Relaxed crystal structures

TlYI4 (P4/mmm), relaxed in r2SCAN:
{"group": "P4/mmm", "cell": {"a": 7.959, "c": 3.961}, "sites": [["Tl", "1a", 0, 0, 0], ["Y", "1c", 0.5, 0.5, 0], ["I", "4k", 0.2702, 0.2702, 0.5]]}

TlYI4 (P2/c), relaxed in r2SCAN:
{"group": "P2/c", "cell": {"a": 7.856, "b": 8.999, "c": 7.929, "beta": 93.22}, "sites": [["Tl", "2f", 0.5, 0.6482, 0.25], ["Y", "2e", 0, 0.1412, 0.25], ["I", "4g", 0.2168, 0.101, 0.9434], ["I", "4g", 0.235, 0.3724, 0.3906]]}

TlYI4 (P21/c), relaxed in r2SCAN:
{"group": "P2_1/a", "cell": {"a": 19.647, "b": 7.476, "c": 7.836, "beta": 107.88}, "sites": [["Tl", "4e", 0.1852, 0.1666, 0.1477], ["Y", "4e", 0.0669, 0.7499, 0.5933], ["I", "4e", 0.0244, 0.0799, 0.7649], ["I", "4e", 0.0719, 0.4188, 0.3723], ["I", "4e", 0.1567, 0.6161, 0.95], ["I", "4e", 0.1959, 0.9078, 0.5312]]}

TlYI4 (Pbcn), relaxed in r2SCAN:
{"group": "Pbcn", "cell": {"a": 7.782, "b": 19.038, "c": 7.726}, "sites": [["Tl", "4c", 0, 0.3143, 0.25], ["Y", "4c", 0, 0.0664, 0.25], ["I", "8d", 0.221, 0.0491, 0.9259], ["I", "8d", 0.2388, 0.1758, 0.3813]]}

TlYI4 (P21/c), relaxed in r2SCAN:
{"group": "P2_1/c", "cell": {"a": 11.662, "b": 8.241, "c": 11.56, "beta": 100.76}, "sites": [["Tl", "4e", 0.3295, 0.7781, 0.1295], ["Y", "4e", 0.1766, 0.2641, 0.2997], ["I", "4e", 0.1564, 0.13, 0.0498], ["I", "4e", 0.0575, 0.5851, 0.1976], ["I", "4e", 0.3954, 0.4561, 0.3159], ["I", "4e", 0.316, -0.0223, 0.3877]]}

TlYI4 (P-1), relaxed in r2SCAN:
{"group": "P-1", "cell": {"a": 8.319, "b": 10.679, "c": 7.432, "alpha": 98.4, "beta": 65.17, "gamma": 70.23}, "sites": [["Tl", "2i", 0.7422, 0.6188, 0.4149], ["Y", "2i", 0.9683, 0.1295, 0.2912], ["I", "2i", 0.2321, 0.0437, 0.4802], ["I", "2i", 0.7229, 0.1511, 0.0797], ["I", "2i", 0.1594, 0.3024, 0.097], ["I", "2i", 0.6443, 0.3853, 0.6608]]}

TlYI4 (P21/c), relaxed in r2SCAN:
{"group": "P2_1/c", "cell": {"a": 8.37, "b": 18.974, "c": 7.493, "beta": 116.6}, "sites": [["Tl", "4e", 0.5025, 0.1788, 0.9235], ["Y", "4e", 0.0486, 0.0663, 0.2735], ["I", "4e", 0.2596, 0.0215, 0.71], ["I", "4e", 0.8211, 0.0758, 0.8267], ["I", "4e", 0.3649, 0.1452, 0.2951], ["I", "4e", 0.8875, 0.1937, 0.3486]]}

TlYI4 (P21/c), relaxed in r2SCAN:
{"group": "P2_1/a", "cell": {"a": 19.965, "b": 7.801, "c": 7.816, "beta": 107.58}, "sites": [["Tl", "4e", 0.2025, 0.753, 0.2486], ["Y", "4e", 0.0613, 0.2501, 0.076], ["I", "4e", 0.0369, 0.578, 0.2665], ["I", "4e", 0.0713, 0.9217, 0.8695], ["I", "4e", 0.1439, 0.1109, 0.4295], ["I", "4e", 0.1854, 0.3911, 0.9894]]}

TlYI4 (P-1), relaxed in r2SCAN:
{"group": "P-1", "cell": {"a": 12.08, "b": 12.559, "c": 8.309, "alpha": 107.35, "beta": 75.9, "gamma": 78.43}, "sites": [["Tl", "2i", 0.6084, 0.65, 0.034], ["Tl", "2i", 0.3278, 0.2016, 0.4597], ["Y", "2i", 0.1459, 0.1016, 0.0032], ["Y", "2i", 0.7694, 0.2837, 0.019], ["I", "2i", 0.6123, 0.9494, 0.2419], ["I", "2i", -0.0344, 0.7897, 0.2223], ["I", "2i", 0.3203, 0.6332, 0.2347], ["I", "2i", 0.5325, 0.3222, 0.2738], ["I", "2i", 0.8804, 0.1392, 0.2283], ["I", "2i", 0.2306, -0.0356, 0.2173], ["I", "2i", 0.7946, 0.5075, 0.2259], ["I", "2i", 0.1438, 0.3222, 0.2597]]}

TlYI4 (P-1), relaxed in r2SCAN:
{"group": "P-1", "cell": {"a": 8.434, "b": 9.306, "c": 7.66, "alpha": 83.76, "beta": 64.6, "gamma": 85.72}, "sites": [["Tl", "2i", 0.4891, 0.3718, 0.294], ["Y", "2i", 1.0424, 0.133, 0.2134], ["I", "2i", 0.2507, 0.047, 0.4548], ["I", "2i", 0.8329, 0.1603, 0.9711], ["I", "2i", 0.3575, 0.2874, 0.9271], ["I", "2i", 0.8535, 0.3953, 0.3959]]}

TlYI4 (P2/c), relaxed in r2SCAN:
{"group": "P2/c", "cell": {"a": 7.364, "b": 9.827, "c": 7.806, "beta": 83.77}, "sites": [["Y", "2e", 0, 0.1232, 0.25], ["Tl", "2e", 0, 0.6066, 0.25], ["I", "4g", 0.2321, 0.1028, 0.5525], ["I", "4g", 0.2579, 0.3317, 0.0905]]}

TlYI4 (C2/c), relaxed in r2SCAN:
{"group": "C2/c", "cell": {"a": 14.561, "b": 9.785, "c": 7.852, "beta": 89.73}, "sites": [["Y", "4e", 0, 0.1231, 0.25], ["Tl", "4e", 0, 0.6086, 0.25], ["I", "8f", 0.1179, 0.1014, 0.5721], ["I", "8f", 0.1284, 0.3337, 0.1164]]}

TlYI4 (P-62m), relaxed in r2SCAN:
{"group": "P-62m", "cell": {"a": 14.209, "c": 4.465}, "sites": [["Tl", "3f", 0.222, 0, 0], ["Y", "3g", 0.6152, 0, 0.5], ["I", "3g", 0.4068, 0, 0.5], ["I", "3g", 0.8291, 0, 0.5], ["I", "6j", 0.1714, 0.7074, 0]]}
